Relaxed structures: Sr(001) on Al-ended Ti3AlC2(0001) (312 MAX structure)

The metal film is strained to fit the substrate, and the learned potential PET-MAD placed it. DFT then relaxed the substrate's upper half and the film's two nearest planes, with the rest of the film rigid.

The interface (28 Al, 56 C, 24 Sr and 84 Ti atoms), relaxed in r2SCAN+rVV10:
192
Lattice="-3.0639 -5.3069 0 16.8516 -7.9603 0 0 0 39.392" pbc="T T F"
Ti 10.724 -11.498 5.5
Ti 13.788 -11.498 5.5
Ti 6.128 -8.845 5.5
Ti 9.192 -8.845 5.5
Ti 12.256 -8.845 5.5
Ti 15.32 -8.845 5.5
Ti 1.532 -6.191 5.5
Ti 4.596 -6.191 5.5
Ti 7.66 -6.191 5.5
Ti 10.724 -6.191 5.5
Ti 0 -3.538 5.5
Ti 3.064 -3.538 5.5
Ti 6.128 -3.538 5.5
Ti 1.532 -0.884 5.5
C 12.256 -12.383 6.523
C 7.66 -9.729 6.523
C 10.724 -9.729 6.523
C 13.788 -9.729 6.523
C 3.064 -7.076 6.523
C 6.128 -7.076 6.523
C 9.192 -7.076 6.523
C 12.256 -7.076 6.523
C -1.532 -4.422 6.523
C 1.532 -4.423 6.523
C 4.596 -4.423 6.523
C 7.66 -4.423 6.523
C 0 -1.769 6.523
C 3.064 -1.769 6.523
Ti 9.192 -10.614 7.852
Ti 12.256 -10.614 7.852
Ti 4.596 -7.961 7.852
Ti 7.66 -7.961 7.852
Ti 10.724 -7.961 7.852
Ti 13.788 -7.961 7.852
Ti 0 -5.307 7.852
Ti 3.064 -5.307 7.852
Ti 6.128 -5.307 7.852
Ti 9.192 -5.307 7.852
Ti -1.532 -2.654 7.852
Ti 1.532 -2.654 7.852
Ti 4.596 -2.654 7.852
Ti 0 0 7.852
C 10.723 -11.499 9.13
C 13.787 -11.499 9.13
C 6.128 -8.845 9.13
C 9.192 -8.845 9.13
C 12.255 -8.845 9.13
C 15.319 -8.845 9.13
C 1.532 -6.192 9.13
C 4.596 -6.192 9.13
C 7.66 -6.192 9.13
C 10.723 -6.192 9.13
C 0 -3.538 9.13
C 3.064 -3.538 9.13
C 6.128 -3.538 9.13
C 1.532 -0.885 9.13
Ti 12.255 -12.383 10.205
Ti 7.66 -9.73 10.205
Ti 10.723 -9.73 10.205
Ti 13.787 -9.73 10.205
Ti 3.064 -7.076 10.205
Ti 6.128 -7.076 10.205
Ti 9.191 -7.076 10.205
Ti 12.255 -7.076 10.205
Ti -1.532 -4.423 10.205
Ti 1.532 -4.423 10.205
Ti 4.596 -4.423 10.205
Ti 7.66 -4.423 10.205
Ti 0 -1.769 10.205
Ti 3.064 -1.769 10.205
Al 9.192 -10.614 12.492
Al 12.256 -10.614 12.492
Al 4.596 -7.96 12.492
Al 7.66 -7.96 12.492
Al 10.724 -7.96 12.492
Al 13.788 -7.96 12.492
Al 0 -5.307 12.492
Al 3.064 -5.307 12.492
Al 6.128 -5.307 12.492
Al 9.192 -5.307 12.492
Al -1.532 -2.653 12.492
Al 1.532 -2.653 12.492
Al 4.596 -2.653 12.492
Al 0 0 12.492
Ti 12.252 -12.383 14.764
Ti 7.654 -9.728 14.789
Ti 10.717 -9.728 14.774
Ti 13.784 -9.73 14.764
Ti 3.066 -7.081 14.793
Ti 6.127 -7.079 14.795
Ti 9.184 -7.075 14.789
Ti 12.248 -7.072 14.775
Ti -1.529 -4.428 14.767
Ti 1.538 -4.43 14.78
Ti 4.598 -4.428 14.792
Ti 7.657 -4.424 14.796
Ti 0.004 -1.774 14.767
Ti 3.069 -1.775 14.781
C 10.721 -11.498 15.842
C 13.787 -11.501 15.832
C 12.253 -8.846 15.84
C 15.32 -8.848 15.829
C 0.004 -3.545 15.841
C 1.535 -0.89 15.843
C 6.125 -8.847 15.871
C 9.187 -8.845 15.859
C 1.534 -6.197 15.861
C 4.596 -6.196 15.871
C 7.657 -6.193 15.87
C 10.72 -6.192 15.857
C 3.067 -3.543 15.859
C 6.127 -3.542 15.871
Ti 12.252 -10.621 17.13
Ti 10.724 -7.968 17.142
Ti 13.792 -7.962 17.122
Ti -0.002 -5.316 17.14
Ti -1.534 -2.66 17.118
Ti 1.535 -2.658 17.138
Ti -0.002 0.001 17.123
Ti 9.195 -10.61 17.151
Ti 4.596 -7.963 17.169
Ti 7.658 -7.97 17.168
Ti 3.061 -5.311 17.163
Ti 6.123 -5.314 17.163
Ti 9.194 -5.311 17.16
Ti 4.59 -2.655 17.163
C 12.253 -12.377 18.412
C 10.717 -9.738 18.436
C 13.798 -9.745 18.392
C 9.199 -7.088 18.438
C 12.273 -7.084 18.409
C -1.547 -4.428 18.406
C 1.529 -4.434 18.43
C 0.004 -1.767 18.39
C 7.668 -9.722 18.461
C 3.056 -7.069 18.457
C 6.116 -7.092 18.459
C 4.584 -4.418 18.452
C 7.663 -4.433 18.451
C 3.05 -1.769 18.452
Ti 10.722 -11.513 19.52
Ti 13.783 -11.501 19.502
Ti 12.281 -8.867 19.462
Ti 15.333 -8.848 19.455
Ti 1.507 -6.194 19.543
Ti 4.589 -6.177 19.549
Ti 7.656 -6.215 19.51
Ti 10.754 -6.201 19.485
Ti -0.014 -3.537 19.462
Ti 3.04 -3.538 19.534
Ti 6.133 -3.537 19.514
Ti 1.507 -0.878 19.508
Ti 6.117 -8.871 19.564
Ti 9.209 -8.835 19.563
Al 15.333 -10.56 21.607
Al 13.846 -8.109 21.668
Al 11.019 -7.914 21.674
Al 4.571 -7.83 21.827
Al 9.28 -5.703 21.75
Al 2.89 -5.284 21.8
Al 6.286 -5.254 21.776
Al -0.115 -5.113 21.797
Al 1.325 -2.662 21.77
Al 9.193 -10.589 21.924
Al 12.226 -10.551 21.869
Al 7.499 -7.987 21.935
Al 16.805 -7.952 21.935
Al 4.728 -2.856 21.86
Sr 2.972 -1.712 24.545
Sr 9.779 -8.312 24.625
Sr 8.561 -4.314 24.594
Sr 14.124 -7.011 24.681
Sr 4.393 -5.671 24.654
Sr -1.429 -3.095 24.686
Sr 12.622 -9.691 27.812
Sr 7.038 -7.024 27.816
Sr 11.349 -5.696 27.804
Sr 1.425 -4.38 27.773
Sr 5.763 -3.036 27.805
Sr 0.127 -0.415 27.779
Sr 9.829 -8.367 30.833
Sr 14.169 -7.041 30.833
Sr 4.212 -5.714 30.833
Sr 8.552 -4.387 30.833
Sr -1.406 -3.06 30.833
Sr 2.935 -1.734 30.833
Sr 12.637 -9.694 33.866
Sr 7.02 -7.041 33.866
Sr 11.361 -5.714 33.866
Sr 1.403 -4.387 33.866
Sr 5.744 -3.061 33.866
Sr 0.126 -0.407 33.866

The strained film alone (24 Sr atoms), relaxed in r2SCAN+rVV10:
24
Lattice="-3.0639 -5.3069 0 16.8516 -7.9603 0 0 0 39.392" pbc="T T F"
Sr 9.806 -8.353 24.85
Sr -1.419 -3.067 24.849
Sr 2.951 -1.728 24.829
Sr 14.148 -7.031 24.853
Sr 4.274 -5.708 24.854
Sr 8.549 -4.371 24.857
Sr 12.63 -9.693 27.837
Sr 7.026 -7.033 27.849
Sr 11.352 -5.707 27.84
Sr 1.412 -4.383 27.825
Sr 5.745 -3.048 27.841
Sr 0.132 -0.411 27.826
Sr 9.829 -8.367 30.833
Sr 14.169 -7.041 30.833
Sr 4.212 -5.714 30.833
Sr 8.552 -4.387 30.833
Sr -1.406 -3.06 30.833
Sr 2.935 -1.734 30.833
Sr 12.637 -9.694 33.866
Sr 7.02 -7.041 33.866
Sr 11.361 -5.714 33.866
Sr 1.403 -4.387 33.866
Sr 5.744 -3.061 33.866
Sr 0.126 -0.407 33.866

The substrate's slab alone (28 Al, 56 C and 84 Ti atoms), relaxed in r2SCAN+rVV10:
168
Lattice="-3.0639 -5.3069 0 16.8516 -7.9603 0 0 0 39.392" pbc="T T F"
Ti 10.724 -11.498 5.5
Ti 13.788 -11.498 5.5
Ti 6.128 -8.845 5.5
Ti 9.192 -8.845 5.5
Ti 12.256 -8.845 5.5
Ti 15.32 -8.845 5.5
Ti 1.532 -6.191 5.5
Ti 4.596 -6.191 5.5
Ti 7.66 -6.191 5.5
Ti 10.724 -6.191 5.5
Ti 0 -3.538 5.5
Ti 3.064 -3.538 5.5
Ti 6.128 -3.538 5.5
Ti 1.532 -0.884 5.5
C 12.256 -12.383 6.523
C 7.66 -9.729 6.523
C 10.724 -9.729 6.523
C 13.788 -9.729 6.523
C 3.064 -7.076 6.523
C 6.128 -7.076 6.523
C 9.192 -7.076 6.523
C 12.256 -7.076 6.523
C -1.532 -4.422 6.523
C 1.532 -4.423 6.523
C 4.596 -4.423 6.523
C 7.66 -4.423 6.523
C 0 -1.769 6.523
C 3.064 -1.769 6.523
Ti 9.192 -10.614 7.852
Ti 12.256 -10.614 7.852
Ti 4.596 -7.961 7.852
Ti 7.66 -7.961 7.852
Ti 10.724 -7.961 7.852
Ti 13.788 -7.961 7.852
Ti 0 -5.307 7.852
Ti 3.064 -5.307 7.852
Ti 6.128 -5.307 7.852
Ti 9.192 -5.307 7.852
Ti -1.532 -2.654 7.852
Ti 1.532 -2.654 7.852
Ti 4.596 -2.654 7.852
Ti 0 0 7.852
C 10.723 -11.499 9.13
C 13.787 -11.499 9.13
C 6.128 -8.845 9.13
C 9.192 -8.845 9.13
C 12.255 -8.845 9.13
C 15.319 -8.845 9.13
C 1.532 -6.192 9.13
C 4.596 -6.192 9.13
C 7.66 -6.192 9.13
C 10.723 -6.192 9.13
C 0 -3.538 9.13
C 3.064 -3.538 9.13
C 6.128 -3.538 9.13
C 1.532 -0.885 9.13
Ti 12.255 -12.383 10.205
Ti 7.66 -9.73 10.205
Ti 10.723 -9.73 10.205
Ti 13.787 -9.73 10.205
Ti 3.064 -7.076 10.205
Ti 6.128 -7.076 10.205
Ti 9.191 -7.076 10.205
Ti 12.255 -7.076 10.205
Ti -1.532 -4.423 10.205
Ti 1.532 -4.423 10.205
Ti 4.596 -4.423 10.205
Ti 7.66 -4.423 10.205
Ti 0 -1.769 10.205
Ti 3.064 -1.769 10.205
Al 9.192 -10.614 12.492
Al 12.256 -10.614 12.492
Al 4.596 -7.96 12.492
Al 7.66 -7.96 12.492
Al 10.724 -7.96 12.492
Al 13.788 -7.96 12.492
Al 0 -5.307 12.492
Al 3.064 -5.307 12.492
Al 6.128 -5.307 12.492
Al 9.192 -5.307 12.492
Al -1.532 -2.653 12.492
Al 1.532 -2.653 12.492
Al 4.596 -2.653 12.492
Al 0 0 12.492
Ti 12.256 -12.383 14.775
Ti 7.66 -9.729 14.775
Ti 10.724 -9.729 14.775
Ti 13.788 -9.729 14.775
Ti 3.064 -7.076 14.775
Ti 6.128 -7.076 14.775
Ti 9.192 -7.076 14.775
Ti 12.256 -7.076 14.775
Ti -1.532 -4.423 14.775
Ti 1.532 -4.422 14.775
Ti 4.596 -4.423 14.775
Ti 7.66 -4.423 14.775
Ti 0 -1.769 14.775
Ti 3.064 -1.769 14.775
C 10.723 -11.498 15.848
C 13.787 -11.498 15.848
C 6.128 -8.845 15.848
C 9.192 -8.845 15.848
C 12.255 -8.845 15.848
C 15.319 -8.845 15.848
C 1.532 -6.191 15.848
C 4.596 -6.191 15.848
C 7.66 -6.191 15.848
C 10.723 -6.191 15.848
C 0 -3.538 15.848
C 3.064 -3.538 15.848
C 6.128 -3.538 15.848
C 1.532 -0.884 15.848
Ti 9.192 -10.614 17.145
Ti 12.256 -10.614 17.145
Ti 4.596 -7.96 17.145
Ti 7.66 -7.96 17.145
Ti 10.724 -7.96 17.145
Ti 13.787 -7.96 17.145
Ti 0 -5.307 17.145
Ti 3.064 -5.307 17.145
Ti 6.128 -5.307 17.145
Ti 9.192 -5.307 17.145
Ti -1.532 -2.653 17.145
Ti 1.532 -2.653 17.145
Ti 4.596 -2.653 17.145
Ti 0 0 17.145
C 12.256 -12.383 18.424
C 7.66 -9.729 18.424
C 10.724 -9.729 18.424
C 13.788 -9.729 18.424
C 3.064 -7.076 18.424
C 6.128 -7.076 18.424
C 9.192 -7.076 18.424
C 12.256 -7.076 18.424
C -1.532 -4.422 18.424
C 1.532 -4.423 18.424
C 4.596 -4.422 18.424
C 7.66 -4.423 18.424
C 0 -1.769 18.424
C 3.064 -1.769 18.424
Ti 10.723 -11.498 19.513
Ti 13.787 -11.498 19.513
Ti 6.128 -8.845 19.513
Ti 9.192 -8.845 19.513
Ti 12.255 -8.845 19.513
Ti 15.319 -8.845 19.513
Ti 1.532 -6.191 19.513
Ti 4.596 -6.191 19.513
Ti 7.66 -6.191 19.513
Ti 10.723 -6.191 19.513
Ti 0 -3.538 19.513
Ti 3.064 -3.538 19.513
Ti 6.128 -3.538 19.513
Ti 1.532 -0.884 19.513
Al 9.191 -10.614 21.748
Al 12.255 -10.614 21.748
Al 4.596 -7.96 21.748
Al 7.66 -7.96 21.748
Al 10.723 -7.96 21.748
Al 13.787 -7.96 21.748
Al 0 -5.307 21.748
Al 3.064 -5.307 21.748
Al 6.128 -5.307 21.748
Al 9.191 -5.307 21.748
Al -1.532 -2.653 21.748
Al 1.532 -2.653 21.748
Al 4.596 -2.653 21.748
Al 0 0 21.748

The strained film alone (24 Sr atoms), relaxed in r2SCAN+rVV10:
24
Lattice="-3.0639 -5.3069 0 16.8516 -7.9603 0 0 0 39.392" pbc="T T F"
Sr 9.852 -8.321 24.115
Sr 14.193 -6.995 24.115
Sr 4.235 -5.668 24.115
Sr 8.576 -4.341 24.115
Sr -1.382 -3.014 24.115
Sr 2.958 -1.688 24.115
Sr 12.669 -9.641 27.058
Sr 7.052 -6.988 27.058
Sr 11.392 -5.661 27.058
Sr 1.434 -4.334 27.058
Sr 5.775 -3.008 27.058
Sr 0.158 -0.354 27.058
Sr 9.855 -8.309 30.082
Sr 14.196 -6.983 30.082
Sr 4.238 -5.656 30.082
Sr 8.579 -4.329 30.082
Sr -1.379 -3.002 30.082
Sr 2.962 -1.676 30.082
Sr 12.664 -9.636 33.115
Sr 7.047 -6.983 33.115
Sr 11.387 -5.656 33.115
Sr 1.43 -4.329 33.115
Sr 5.77 -3.002 33.115
Sr 0.153 -0.349 33.115
